Relaxed structures from a DFT study of the etch step (*O)Si(OH)3 + H2O(g) → *OH + Si(OH)4(g) (H2O breaking the last Si-O back bond, with a neighbouring group of the surface as the proton's relay; once the site has reacted with 1 H2O) on amorphous SiO2 with 4.1 OH per nm²

They can include metastable forms and reference structures, such as a clean host or a free molecule. Learned potentials proposed many of the starting structures, and made any amorphous part.

A slab (H12O60Si29), relaxed in r2SCAN+rVV10 with the first 34 atoms held:
101
Lattice="12.0481 0 0 -0.1842 12.0409 0 0 0 22.5" pbc="T T F"
H 6.495 8.504 6
H 1.397 2.37 6.221
H 5.891 4.253 6.189
H 11.44 11.547 6.236
O 0.269 11.591 6.618
O 0.771 2.226 6.933
O 8.161 3.645 7.092
H 10.633 4.226 7.212
Si 6.606 3.958 7.436
Si 6.571 8.685 7.449
Si 0.771 0.764 7.654
O 7.192 10.182 7.744
H 2.94 4.14 7.884
Si 9.444 3.98 8.027
O 5.941 2.668 8.148
O 7.549 7.546 8.092
O 5.076 8.57 8.086
O 2.237 0.405 8.21
O 6.488 5.182 8.481
O 9.145 0.083 8.704
O 11.695 0.874 8.784
O 9.067 5.368 8.81
O 3.884 10.753 8.875
O 9.703 2.679 8.951
Si 7.654 6.183 8.968
Si 7.948 10.878 9.001
Si 3.326 0.06 9.347
Si 10.2 1.178 9.301
Si 4.285 9.267 9.312
O 8.806 9.659 9.647
O 2.968 8.441 9.835
O 6.863 11.426 10.101
O 5.329 9.28 10.562
O 2.308 11.819 10.685
Si 3.017 4.295 9.329
O 3.016 5.892 9.455
O 4.471 1.165 9.66
Si 5.367 2.514 9.67
O 4.386 3.748 9.987
O 1.81 3.596 10.157
O 7.321 6.419 10.536
Si 2.854 7.019 10.568
O 6.529 2.623 10.811
O 10.351 1.095 10.902
Si 9.196 9.472 11.215
O 1.409 6.781 11.273
O 11.73 3.277 11.547
O 10.682 9.995 11.501
O 4.136 7.027 11.574
Si 1.298 3.309 11.669
O 9.001 7.959 11.715
Si 7.107 11.491 11.705
O 9.043 3.181 11.774
Si 10.452 2.364 11.912
Si 4.961 8.401 11.91
O 7.966 0.862 12.035
Si 7.61 2.435 12.011
Si 7.655 7.082 11.966
Si 2.011 0.28 12.142
O 8.179 10.362 12.103
O 1.947 1.913 12.218
O 0.334 11.781 12.373
O 6.407 7.998 12.489
O 1.688 4.568 12.65
Si 1.179 6.119 12.74
O 5.863 11.322 12.724
O 3.964 9.255 12.846
Si 11.428 10.572 12.813
O 7.94 6.051 13.171
O 11.714 6.14 13.343
O 2.764 11.62 13.268
O 10.726 1.831 13.403
O 0.229 9.31 13.363
O 7.136 2.758 13.523
O 1.965 7.169 13.713
O 10.37 11.219 13.885
Si 3.371 10.274 13.956
Si 1.175 8.45 14.366
Si 5.953 11.277 14.377
Si 10.307 0.7 14.47
H 8.014 10.41 14.48
Si 8.235 6.461 14.73
O 8.749 0.932 14.809
Si 11.196 6.602 14.833
O 9.704 7.182 14.757
O 6.229 0.727 14.948
Si 7.388 1.849 14.875
O 2.283 9.496 14.883
O 7.136 10.262 14.853
O 4.575 10.672 14.936
H 7.029 8.342 15.13
O 7.111 7.406 15.366
O 0.153 7.751 15.421
O 8.342 5.111 15.632
O 11.264 0.957 15.751
O 11.11 5.313 15.829
H 11.843 4.698 15.911
H 9.247 4.927 15.93
H 7.536 3.697 16.071
O 7.318 2.752 16.186
H 11.179 0.394 16.521

A slab (H14O61Si29), relaxed in r2SCAN+rVV10 with the first 34 atoms held:
104
Lattice="12.0481 0 0 -0.1842 12.0409 0 0 0 22.5" pbc="T T F"
H 6.495 8.504 6
H 1.397 2.37 6.221
H 5.891 4.253 6.189
H 11.44 11.547 6.236
O 0.269 11.591 6.618
O 0.771 2.226 6.933
O 8.161 3.645 7.092
H 10.633 4.226 7.212
Si 6.606 3.958 7.436
Si 6.571 8.685 7.449
Si 0.771 0.764 7.654
O 7.192 10.182 7.744
H 2.94 4.14 7.884
Si 9.444 3.98 8.027
O 5.941 2.668 8.148
O 7.549 7.546 8.092
O 5.076 8.57 8.086
O 2.237 0.405 8.21
O 6.488 5.182 8.481
O 9.145 0.083 8.704
O 11.695 0.874 8.784
O 9.067 5.368 8.81
O 3.884 10.753 8.875
O 9.703 2.679 8.951
Si 7.654 6.183 8.968
Si 7.948 10.878 9.001
Si 3.326 0.06 9.347
Si 10.2 1.178 9.301
Si 4.285 9.267 9.312
O 8.806 9.659 9.647
O 2.968 8.441 9.835
O 6.863 11.426 10.101
O 5.329 9.28 10.562
O 2.308 11.819 10.685
Si 3.01 4.3 9.333
O 3.006 5.896 9.463
O 4.471 1.166 9.66
Si 5.364 2.517 9.671
O 4.381 3.749 9.988
O 1.805 3.61 10.172
O 7.278 6.436 10.517
Si 2.844 7.023 10.578
O 6.515 2.629 10.829
O 10.338 1.086 10.902
Si 9.196 9.447 11.216
O 1.403 6.793 11.289
O 11.706 3.276 11.531
O 10.691 9.935 11.519
O 4.132 7.031 11.578
Si 1.271 3.321 11.676
O 8.973 7.929 11.691
Si 7.112 11.482 11.702
O 9.034 3.171 11.792
Si 10.444 2.352 11.915
Si 4.951 8.407 11.91
O 7.95 0.859 12.047
Si 7.6 2.431 12.024
Si 7.628 7.069 11.955
Si 2 0.283 12.139
O 8.19 10.357 12.1
O 1.921 1.919 12.218
O 0.331 11.758 12.353
O 6.394 8.003 12.511
O 1.624 4.582 12.67
O 5.864 11.306 12.713
Si 1.154 6.149 12.765
O 3.955 9.271 12.837
Si 11.448 10.534 12.815
O 7.824 5.958 13.101
O 2.763 11.64 13.271
O 10.743 1.811 13.399
O 11.689 6.247 13.367
O 0.297 9.305 13.363
O 7.13 2.761 13.548
O 2 7.167 13.721
O 10.397 11.191 13.885
Si 3.382 10.297 13.952
H 5.471 4.638 14.185
Si 1.238 8.456 14.386
H 8.009 10.334 14.413
Si 5.97 11.265 14.363
Si 10.329 0.67 14.46
O 9.827 7.795 14.513
O 5.664 5.467 14.631
Si 7.194 5.974 14.62
O 8.765 0.898 14.775
Si 11.1 6.871 14.775
O 7.144 10.242 14.829
O 6.24 0.715 14.934
Si 7.415 1.816 14.888
O 2.327 9.513 14.905
O 4.591 10.676 14.931
H 8.973 7.742 14.992
H 6.895 8.26 14.961
O 7.311 7.453 15.297
O 0.232 7.78 15.462
O 8.115 5.038 15.568
H 9.068 5.223 15.688
O 11.269 0.935 15.75
O 10.69 5.651 15.786
H 11.343 4.989 16.025
O 7.362 2.668 16.23
H 7.626 3.611 16.151
H 11.223 0.335 16.495

A slab (H14O61Si29), relaxed in r2SCAN+rVV10 with the first 34 atoms held:
104
Lattice="12.0481 0 0 -0.1842 12.0409 0 0 0 22.5" pbc="T T F"
H 6.495 8.504 6
H 1.397 2.37 6.221
H 5.891 4.253 6.189
H 11.44 11.547 6.236
O 0.269 11.591 6.618
O 0.771 2.226 6.933
O 8.161 3.645 7.092
H 10.633 4.226 7.212
Si 6.606 3.958 7.436
Si 6.571 8.685 7.449
Si 0.771 0.764 7.654
O 7.192 10.182 7.744
H 2.94 4.14 7.884
Si 9.444 3.98 8.027
O 5.941 2.668 8.148
O 7.549 7.546 8.092
O 5.076 8.57 8.086
O 2.237 0.405 8.21
O 6.488 5.182 8.481
O 9.145 0.083 8.704
O 11.695 0.874 8.784
O 9.067 5.368 8.81
O 3.884 10.753 8.875
O 9.703 2.679 8.951
Si 7.654 6.183 8.968
Si 7.948 10.878 9.001
Si 3.326 0.06 9.347
Si 10.2 1.178 9.301
Si 4.285 9.267 9.312
O 8.806 9.659 9.647
O 2.968 8.441 9.835
O 6.863 11.426 10.101
O 5.329 9.28 10.562
O 2.308 11.819 10.685
Si 3.01 4.301 9.333
O 3.005 5.896 9.463
O 4.471 1.166 9.66
Si 5.364 2.517 9.671
O 4.381 3.75 9.988
O 1.805 3.612 10.173
O 7.278 6.436 10.517
Si 2.844 7.023 10.578
O 6.515 2.628 10.829
O 10.337 1.085 10.902
Si 9.197 9.447 11.215
O 1.403 6.793 11.29
O 11.706 3.275 11.53
O 10.692 9.936 11.515
O 4.133 7.03 11.578
Si 1.27 3.321 11.677
O 8.974 7.929 11.691
Si 7.111 11.481 11.702
O 9.034 3.169 11.793
Si 10.444 2.351 11.916
Si 4.951 8.406 11.91
O 7.949 0.858 12.049
Si 7.6 2.43 12.026
Si 7.629 7.069 11.955
Si 2 0.284 12.139
O 8.191 10.356 12.1
O 1.922 1.92 12.218
O 0.331 11.76 12.352
O 6.395 8.001 12.511
O 1.62 4.583 12.672
O 5.863 11.303 12.712
Si 1.152 6.15 12.766
O 3.956 9.27 12.837
Si 11.448 10.535 12.811
O 7.828 5.957 13.099
O 2.763 11.64 13.271
O 10.745 1.81 13.399
O 11.687 6.25 13.368
O 0.297 9.307 13.36
O 7.129 2.76 13.549
O 1.997 7.167 13.724
O 10.394 11.19 13.88
Si 3.383 10.297 13.952
H 5.492 4.612 14.174
Si 1.236 8.459 14.386
H 8.006 10.321 14.395
Si 5.971 11.262 14.362
Si 10.331 0.668 14.459
O 9.821 7.793 14.515
O 5.669 5.444 14.62
Si 7.196 5.964 14.617
O 8.769 0.901 14.777
Si 11.099 6.874 14.777
O 7.145 10.238 14.825
O 6.243 0.711 14.933
Si 7.416 1.815 14.89
O 2.327 9.515 14.905
O 4.592 10.676 14.931
H 8.97 7.739 14.998
H 6.887 8.249 14.956
O 7.3 7.443 15.298
O 0.228 7.788 15.462
O 8.119 5.032 15.566
O 11.276 0.925 15.747
H 9.071 5.222 15.689
O 10.692 5.656 15.791
H 11.348 5 16.039
O 7.359 2.665 16.231
H 7.626 3.607 16.155
H 11.232 0.318 16.487

A slab (H14O61Si29), relaxed in r2SCAN+rVV10 with the first 34 atoms held:
104
Lattice="12.0481 0 0 -0.1842 12.0409 0 0 0 22.5" pbc="T T F"
H 6.495 8.504 6
H 1.397 2.37 6.221
H 5.891 4.253 6.189
H 11.44 11.547 6.236
O 0.269 11.591 6.618
O 0.771 2.226 6.933
O 8.161 3.645 7.092
H 10.633 4.226 7.212
Si 6.606 3.958 7.436
Si 6.571 8.685 7.449
Si 0.771 0.764 7.654
O 7.192 10.182 7.744
H 2.94 4.14 7.884
Si 9.444 3.98 8.027
O 5.941 2.668 8.148
O 7.549 7.546 8.092
O 5.076 8.57 8.086
O 2.237 0.405 8.21
O 6.488 5.182 8.481
O 9.145 0.083 8.704
O 11.695 0.874 8.784
O 9.067 5.368 8.81
O 3.884 10.753 8.875
O 9.703 2.679 8.951
Si 7.654 6.183 8.968
Si 7.948 10.878 9.001
Si 3.326 0.06 9.347
Si 10.2 1.178 9.301
Si 4.285 9.267 9.312
O 8.806 9.659 9.647
O 2.968 8.441 9.835
O 6.863 11.426 10.101
O 5.329 9.28 10.562
O 2.308 11.819 10.685
Si 3.013 4.299 9.334
O 3.002 5.895 9.466
O 4.47 1.166 9.661
Si 5.367 2.517 9.673
O 4.385 3.751 9.985
O 1.809 3.608 10.176
O 7.276 6.43 10.52
Si 2.845 7.023 10.579
O 6.518 2.625 10.83
O 10.346 1.083 10.9
Si 9.193 9.444 11.217
O 1.406 6.797 11.297
O 11.71 3.275 11.536
O 10.692 9.919 11.52
O 4.131 7.036 11.58
Si 1.275 3.318 11.679
O 8.967 7.925 11.69
Si 7.117 11.488 11.701
O 9.042 3.176 11.773
Si 10.445 2.351 11.911
Si 4.947 8.411 11.91
O 7.967 0.861 12.034
Si 7.61 2.434 12.022
Si 7.617 7.073 11.954
Si 1.996 0.281 12.137
O 8.189 10.356 12.1
O 1.917 1.915 12.222
O 0.329 11.751 12.344
O 6.393 8.018 12.509
O 1.624 4.58 12.675
O 5.867 11.329 12.715
Si 1.159 6.145 12.769
O 3.957 9.275 12.842
Si 11.454 10.522 12.81
O 7.792 5.984 13.129
O 2.753 11.637 13.275
O 10.732 1.807 13.397
O 11.692 6.245 13.369
O 0.314 9.3 13.358
O 7.181 2.751 13.554
O 2.007 7.154 13.736
O 10.407 11.178 13.883
Si 3.381 10.3 13.956
Si 1.243 8.451 14.391
H 8.015 10.39 14.446
Si 5.966 11.29 14.365
Si 10.334 0.656 14.455
O 5.613 5.591 14.524
O 9.851 7.853 14.489
Si 7.149 6.073 14.631
O 8.768 0.853 14.781
Si 11.089 6.886 14.762
O 7.138 10.26 14.829
Si 7.443 1.815 14.887
H 8.985 7.8 14.95
O 2.336 9.504 14.915
O 4.589 10.692 14.931
O 6.247 0.732 14.952
H 6.973 8.387 14.962
H 5.048 5.642 15.297
O 7.352 7.556 15.294
O 0.232 7.776 15.463
O 7.996 5.123 15.636
O 11.281 0.927 15.741
H 8.95 5.305 15.758
O 10.624 5.675 15.762
H 11.21 4.926 15.895
H 7.621 3.635 16.119
O 7.454 2.672 16.228
H 11.185 0.364 16.51

A slab (H16O62Si29), relaxed in r2SCAN+rVV10 with the first 34 atoms held:
107
Lattice="12.0481 0 0 -0.1842 12.0409 0 0 0 25" pbc="T T F"
H 6.495 8.504 6
H 1.397 2.37 6.221
H 5.891 4.253 6.189
H 11.44 11.547 6.235
O 0.269 11.591 6.618
O 0.771 2.226 6.933
O 8.161 3.645 7.092
H 10.633 4.226 7.212
Si 6.606 3.958 7.436
Si 6.571 8.685 7.449
Si 0.771 0.764 7.654
O 7.192 10.182 7.744
H 2.94 4.14 7.884
Si 9.444 3.98 8.027
O 5.941 2.668 8.148
O 7.549 7.546 8.092
O 5.076 8.57 8.086
O 2.237 0.405 8.21
O 6.488 5.182 8.481
O 9.145 0.083 8.704
O 11.695 0.874 8.784
O 9.067 5.368 8.81
O 3.884 10.753 8.875
O 9.703 2.679 8.951
Si 7.654 6.183 8.968
Si 7.948 10.878 9.001
Si 3.326 0.06 9.347
Si 10.2 1.178 9.301
Si 4.285 9.267 9.312
O 8.806 9.659 9.647
O 2.968 8.441 9.835
O 6.863 11.426 10.101
O 5.329 9.28 10.562
O 2.308 11.819 10.685
Si 3.005 4.303 9.333
O 3.008 5.899 9.467
O 4.471 1.166 9.66
Si 5.362 2.518 9.67
O 4.372 3.746 9.988
O 1.792 3.627 10.174
O 7.282 6.439 10.519
Si 2.841 7.026 10.58
O 6.512 2.644 10.825
O 10.334 1.083 10.903
Si 9.209 9.448 11.211
O 1.394 6.798 11.284
O 11.694 3.273 11.538
O 10.718 9.91 11.483
O 4.124 7.037 11.587
Si 1.258 3.328 11.676
O 8.982 7.932 11.706
Si 7.121 11.471 11.711
O 9.032 3.168 11.799
Si 10.438 2.341 11.927
Si 4.945 8.416 11.913
O 7.934 0.864 12.041
Si 7.593 2.433 12.022
Si 7.629 7.082 11.951
Si 1.996 0.295 12.13
O 8.216 10.364 12.086
O 1.918 1.931 12.212
O 0.331 11.762 12.322
O 6.39 8.006 12.509
O 1.597 4.592 12.675
O 5.893 11.276 12.747
Si 1.139 6.162 12.76
O 3.951 9.285 12.835
Si 11.457 10.531 12.778
O 7.834 5.98 13.113
O 2.752 11.657 13.267
O 10.74 1.802 13.411
O 11.671 6.279 13.368
O 0.301 9.308 13.356
O 7.12 2.771 13.544
O 1.996 7.169 13.716
O 10.397 11.181 13.826
Si 3.378 10.318 13.945
H 5.391 4.775 14.174
Si 10.314 0.633 14.449
Si 1.248 8.467 14.379
Si 5.976 11.272 14.401
O 5.63 5.585 14.633
Si 7.176 6.032 14.617
O 8.748 0.886 14.746
O 9.882 7.919 14.66
Si 11.112 6.897 14.789
Si 7.419 1.824 14.878
H 8.937 7.742 14.892
H 6.971 8.358 14.929
O 2.33 9.524 14.9
O 7.105 10.239 14.907
O 4.568 10.712 14.931
O 6.237 0.731 14.954
O 7.361 7.526 15.251
H 7.944 10.482 15.348
O 0.255 7.792 15.47
O 8.063 5.099 15.601
H 9.019 5.273 15.708
H 9.855 9.589 15.729
O 11.229 0.844 15.766
H 11.241 4.879 15.802
O 10.675 5.655 15.761
H 7.626 3.634 16.133
O 7.403 2.682 16.218
O 9.477 10.284 16.296
H 11.117 0.153 16.427
H 9.23 9.834 17.11

A slab (H16O62Si29), relaxed in r2SCAN+rVV10 with the first 34 atoms held:
107
Lattice="12.0481 0 0 -0.1842 12.0409 0 0 0 25" pbc="T T F"
H 6.495 8.504 6
H 1.397 2.37 6.221
H 5.891 4.253 6.189
H 11.44 11.547 6.235
O 0.269 11.591 6.618
O 0.771 2.226 6.933
O 8.161 3.645 7.092
H 10.633 4.226 7.212
Si 6.606 3.958 7.436
Si 6.571 8.685 7.449
Si 0.771 0.764 7.654
O 7.192 10.182 7.744
H 2.94 4.14 7.884
Si 9.444 3.98 8.027
O 5.941 2.668 8.148
O 7.549 7.546 8.092
O 5.076 8.57 8.086
O 2.237 0.405 8.21
O 6.488 5.182 8.481
O 9.145 0.083 8.704
O 11.695 0.874 8.784
O 9.067 5.368 8.81
O 3.884 10.753 8.875
O 9.703 2.679 8.951
Si 7.654 6.183 8.968
Si 7.948 10.878 9.001
Si 3.326 0.06 9.347
Si 10.2 1.178 9.301
Si 4.285 9.267 9.312
O 8.806 9.659 9.647
O 2.968 8.441 9.835
O 6.863 11.426 10.101
O 5.329 9.28 10.562
O 2.308 11.819 10.685
Si 3.003 4.302 9.335
O 2.995 5.897 9.467
O 4.471 1.167 9.66
Si 5.362 2.52 9.67
O 4.376 3.751 9.986
O 1.798 3.619 10.181
O 7.285 6.443 10.517
Si 2.836 7.026 10.582
O 6.516 2.639 10.822
O 10.331 1.08 10.904
Si 9.209 9.451 11.212
O 1.392 6.803 11.293
O 11.7 3.262 11.538
O 10.712 9.926 11.488
O 4.128 7.03 11.579
Si 1.263 3.325 11.684
O 8.981 7.938 11.709
Si 7.116 11.481 11.7
O 9.035 3.164 11.805
Si 10.442 2.335 11.933
Si 4.949 8.405 11.908
O 7.936 0.864 12.046
Si 7.594 2.436 12.024
Si 7.634 7.074 11.954
Si 2.01 0.291 12.141
O 8.203 10.363 12.096
O 1.929 1.928 12.222
O 0.344 11.762 12.35
O 6.393 7.997 12.512
O 1.59 4.595 12.68
O 5.873 11.287 12.714
Si 1.132 6.166 12.771
O 3.955 9.271 12.834
Si 11.449 10.54 12.791
O 7.853 5.963 13.099
O 2.783 11.651 13.268
O 10.745 1.8 13.417
O 11.666 6.287 13.383
O 0.285 9.314 13.369
O 7.107 2.771 13.542
O 1.988 7.177 13.725
O 10.358 11.189 13.812
Si 3.391 10.303 13.95
H 5.49 4.589 14.203
Si 1.238 8.474 14.389
H 8.015 10.353 14.362
Si 5.977 11.267 14.362
Si 10.312 0.642 14.467
O 5.668 5.448 14.598
Si 7.196 5.953 14.605
O 8.742 0.905 14.748
O 9.852 7.898 14.664
Si 11.102 6.903 14.808
O 7.176 10.268 14.837
O 6.221 0.72 14.923
Si 7.399 1.82 14.879
H 6.878 8.237 14.915
O 2.331 9.528 14.9
O 4.608 10.659 14.93
H 8.931 7.718 14.961
O 7.309 7.445 15.266
O 0.244 7.806 15.48
O 8.116 5.035 15.568
H 9.065 5.238 15.699
O 11.226 0.821 15.78
O 10.688 5.662 15.788
H 11.289 4.918 15.885
H 10.02 9.67 16.066
O 7.333 2.665 16.224
H 7.619 3.6 16.164
H 11.064 0.111 16.421
O 9.811 10.421 16.636
H 8.854 10.388 16.738

A slab (H16O62Si29), relaxed in r2SCAN+rVV10 with the first 34 atoms held:
107
Lattice="12.0481 0 0 -0.1842 12.0409 0 0 0 25" pbc="T T F"
H 6.495 8.504 6
H 1.397 2.37 6.221
H 5.891 4.253 6.189
H 11.44 11.547 6.235
O 0.269 11.591 6.618
O 0.771 2.226 6.933
O 8.161 3.645 7.092
H 10.633 4.226 7.212
Si 6.606 3.958 7.436
Si 6.571 8.685 7.449
Si 0.771 0.764 7.654
O 7.192 10.182 7.744
H 2.94 4.14 7.884
Si 9.444 3.98 8.027
O 5.941 2.668 8.148
O 7.549 7.546 8.092
O 5.076 8.57 8.086
O 2.237 0.405 8.21
O 6.488 5.182 8.481
O 9.145 0.083 8.704
O 11.695 0.874 8.784
O 9.067 5.368 8.81
O 3.884 10.753 8.875
O 9.703 2.679 8.951
Si 7.654 6.183 8.968
Si 7.948 10.878 9.001
Si 3.326 0.06 9.347
Si 10.2 1.178 9.301
Si 4.285 9.267 9.312
O 8.806 9.659 9.647
O 2.968 8.441 9.835
O 6.863 11.426 10.101
O 5.329 9.28 10.562
O 2.308 11.819 10.685
Si 3.004 4.297 9.332
O 3.004 5.893 9.465
O 4.473 1.165 9.661
Si 5.364 2.519 9.672
O 4.374 3.746 9.987
O 1.79 3.607 10.162
O 7.317 6.46 10.527
Si 2.846 7.023 10.576
O 6.52 2.65 10.823
O 10.341 1.087 10.902
Si 9.201 9.466 11.212
O 1.407 6.792 11.294
O 10.718 9.899 11.476
O 11.71 3.272 11.562
O 4.127 7.039 11.582
Si 1.276 3.316 11.673
Si 7.111 11.481 11.712
O 9.044 3.165 11.818
O 8.976 7.96 11.788
Si 10.451 2.335 11.94
Si 4.93 8.424 11.914
O 7.944 0.865 12.025
Si 7.6 2.432 12.023
Si 7.6 7.088 11.98
Si 1.999 0.289 12.132
O 8.213 10.379 12.084
O 1.928 1.92 12.212
O 0.332 11.755 12.311
O 6.376 8.03 12.504
O 1.664 4.573 12.659
O 5.88 11.295 12.743
Si 1.188 6.13 12.764
O 3.929 9.29 12.83
Si 11.47 10.52 12.768
O 7.836 6.044 13.172
O 0.31 9.284 13.324
O 2.743 11.654 13.275
O 10.755 1.77 13.414
O 11.716 6.187 13.365
O 7.115 2.745 13.545
H 9.549 7.814 13.559
O 2.006 7.157 13.733
O 10.406 11.147 13.822
Si 3.368 10.317 13.953
H 5.706 4.376 14.15
Si 10.32 0.6 14.448
Si 1.244 8.458 14.373
Si 5.975 11.263 14.401
O 5.667 5.264 14.518
O 9.843 7.755 14.483
O 8.755 0.853 14.731
Si 7.095 6.012 14.661
Si 11.141 6.831 14.758
O 7.102 10.208 14.843
Si 7.436 1.803 14.885
H 6.858 8.316 14.927
O 2.313 9.523 14.903
O 4.56 10.714 14.93
O 6.252 0.714 14.978
O 6.9 7.447 15.349
H 7.921 10.394 15.351
O 0.225 7.788 15.45
O 8.039 5.121 15.645
H 9.661 9.358 15.644
O 11.229 0.794 15.77
H 8.972 5.36 15.776
O 10.68 5.684 15.813
H 7.665 3.64 16.113
H 11.312 5.042 16.143
O 7.458 2.681 16.208
O 9.387 10.073 16.245
H 11.14 0.097 16.427
H 9.08 9.618 17.037

A slab (H16O62Si29), relaxed in r2SCAN+rVV10 with the first 34 atoms held:
107
Lattice="12.0481 0 0 -0.1842 12.0409 0 0 0 25" pbc="T T F"
H 6.495 8.504 6
H 1.397 2.37 6.221
H 5.891 4.253 6.189
H 11.44 11.547 6.235
O 0.269 11.591 6.618
O 0.771 2.226 6.933
O 8.161 3.645 7.092
H 10.633 4.226 7.212
Si 6.606 3.958 7.436
Si 6.571 8.685 7.449
Si 0.771 0.764 7.654
O 7.192 10.182 7.744
H 2.94 4.14 7.884
Si 9.444 3.98 8.027
O 5.941 2.668 8.148
O 7.549 7.546 8.092
O 5.076 8.57 8.086
O 2.237 0.405 8.21
O 6.488 5.182 8.481
O 9.145 0.083 8.704
O 11.695 0.874 8.784
O 9.067 5.368 8.81
O 3.884 10.753 8.875
O 9.703 2.679 8.951
Si 7.654 6.183 8.968
Si 7.948 10.878 9.001
Si 3.326 0.06 9.347
Si 10.2 1.178 9.301
Si 4.285 9.267 9.312
O 8.806 9.659 9.647
O 2.968 8.441 9.835
O 6.863 11.426 10.101
O 5.329 9.28 10.562
O 2.308 11.819 10.685
Si 3.007 4.293 9.332
O 2.989 5.889 9.468
O 4.473 1.166 9.662
Si 5.365 2.519 9.671
O 4.384 3.753 9.986
O 1.807 3.573 10.153
O 7.31 6.423 10.537
Si 2.839 7.021 10.58
O 6.524 2.638 10.823
O 10.349 1.093 10.9
Si 9.208 9.464 11.213
O 1.409 6.787 11.31
O 10.706 9.942 11.497
O 11.732 3.275 11.561
O 4.133 7.032 11.572
Si 1.302 3.304 11.674
O 8.988 7.949 11.719
Si 7.114 11.484 11.703
O 9.051 3.173 11.797
Si 10.464 2.35 11.926
Si 4.933 8.415 11.906
O 7.962 0.86 12.029
Si 7.616 2.428 12.011
Si 7.624 7.107 11.959
Si 2.01 0.273 12.144
O 8.199 10.365 12.099
O 1.941 1.904 12.221
O 0.344 11.746 12.357
O 6.388 8.032 12.486
O 1.723 4.559 12.639
O 5.873 11.316 12.724
Si 1.209 6.105 12.781
O 3.949 9.274 12.842
Si 11.467 10.515 12.806
O 7.865 6.12 13.223
O 0.294 9.269 13.34
O 2.771 11.636 13.276
O 10.746 1.781 13.4
O 11.754 6.103 13.403
O 7.139 2.749 13.538
O 2.01 7.154 13.74
H 5.661 4.319 13.909
O 10.411 11.154 13.876
Si 3.372 10.29 13.966
H 9.218 6.994 14.065
O 5.555 5.223 14.223
Si 1.22 8.437 14.391
Si 5.968 11.268 14.376
Si 10.345 0.624 14.457
H 8.014 10.345 14.481
Si 6.915 6.006 14.596
O 9.825 7.438 14.681
O 8.776 0.859 14.75
O 7.127 10.222 14.84
Si 7.453 1.804 14.879
Si 11.23 6.637 14.866
H 6.687 8.3 14.888
O 2.307 9.506 14.903
O 4.585 10.682 14.937
O 6.262 0.717 14.953
O 6.609 7.425 15.289
O 0.213 7.766 15.465
O 7.808 5.185 15.684
O 11.266 0.721 15.778
O 11.132 5.351 15.839
H 7.604 3.665 16.086
H 11.306 1.559 16.244
O 7.489 2.69 16.194
H 8.232 5.746 16.373
H 9.123 7.523 16.555
H 10.693 5.51 16.682
O 9.078 6.91 17.308
H 8.526 7.339 17.968

A slab (H12O58Si28), relaxed in r2SCAN+rVV10 with the first 34 atoms held:
98
Lattice="12.0481 0 0 -0.1842 12.0409 0 0 0 25" pbc="T T F"
H 6.495 8.504 6
H 1.397 2.37 6.221
H 5.891 4.253 6.189
H 11.44 11.547 6.235
O 0.269 11.591 6.618
O 0.771 2.226 6.933
O 8.161 3.645 7.092
H 10.633 4.226 7.212
Si 6.606 3.958 7.436
Si 6.571 8.685 7.449
Si 0.771 0.764 7.654
O 7.192 10.182 7.744
H 2.94 4.14 7.884
Si 9.444 3.98 8.027
O 5.941 2.668 8.148
O 7.549 7.546 8.092
O 5.076 8.57 8.086
O 2.237 0.405 8.21
O 6.488 5.182 8.481
O 9.145 0.083 8.704
O 11.695 0.874 8.784
O 9.067 5.368 8.81
O 3.884 10.753 8.875
O 9.703 2.679 8.951
Si 7.654 6.183 8.968
Si 7.948 10.878 9.001
Si 3.326 0.06 9.347
Si 10.2 1.178 9.301
Si 4.285 9.267 9.312
O 8.806 9.659 9.647
O 2.968 8.441 9.835
O 6.863 11.426 10.101
O 5.329 9.28 10.562
O 2.308 11.819 10.685
Si 3.018 4.304 9.331
O 3.029 5.898 9.473
O 4.473 1.162 9.658
Si 5.359 2.514 9.66
O 4.385 3.746 9.989
O 1.807 3.602 10.149
O 7.298 6.455 10.508
Si 2.843 7.027 10.585
O 6.542 2.62 10.78
O 10.345 1.119 10.903
Si 9.174 9.476 11.225
O 1.393 6.787 11.272
O 11.728 3.304 11.531
O 10.649 10.017 11.515
O 4.119 7.05 11.6
Si 1.301 3.329 11.667
O 8.992 7.961 11.734
Si 7.093 11.51 11.709
O 9.043 3.223 11.777
Si 10.464 2.387 11.907
Si 4.98 8.401 11.932
O 8.001 0.872 12.015
Si 7.613 2.431 11.975
Si 7.661 7.059 11.953
Si 1.989 0.291 12.131
O 8.128 10.344 12.111
O 1.942 1.926 12.206
O 0.298 11.822 12.334
O 6.411 7.922 12.532
O 1.687 4.587 12.639
H 8.485 5.11 12.659
Si 1.145 6.13 12.747
O 5.853 11.428 12.739
Si 11.413 10.607 12.812
O 4.043 9.286 12.898
O 8.003 5.873 13.012
O 11.678 6.147 13.336
O 2.72 11.61 13.254
O 10.723 1.873 13.403
O 0.238 9.371 13.363
O 7.128 2.803 13.47
O 1.932 7.193 13.704
O 10.355 11.265 13.875
Si 3.369 10.301 13.974
H 9.074 6.499 14.335
H 7.88 10.279 14.345
Si 1.145 8.47 14.372
Si 5.93 11.395 14.403
Si 10.311 0.736 14.474
O 8.761 1.022 14.82
Si 7.42 1.935 14.841
Si 11.254 6.503 14.911
O 2.29 9.492 14.882
O 7.112 10.425 14.904
O 6.218 0.866 14.966
O 9.696 6.887 14.971
O 4.529 10.822 14.951
O 0.105 7.789 15.406
O 11.27 0.986 15.748
O 11.692 5.283 15.879
H 11.127 4.515 15.974
O 7.539 2.958 16.078
H 7.017 3.761 16.072
H 11.241 0.383 16.493
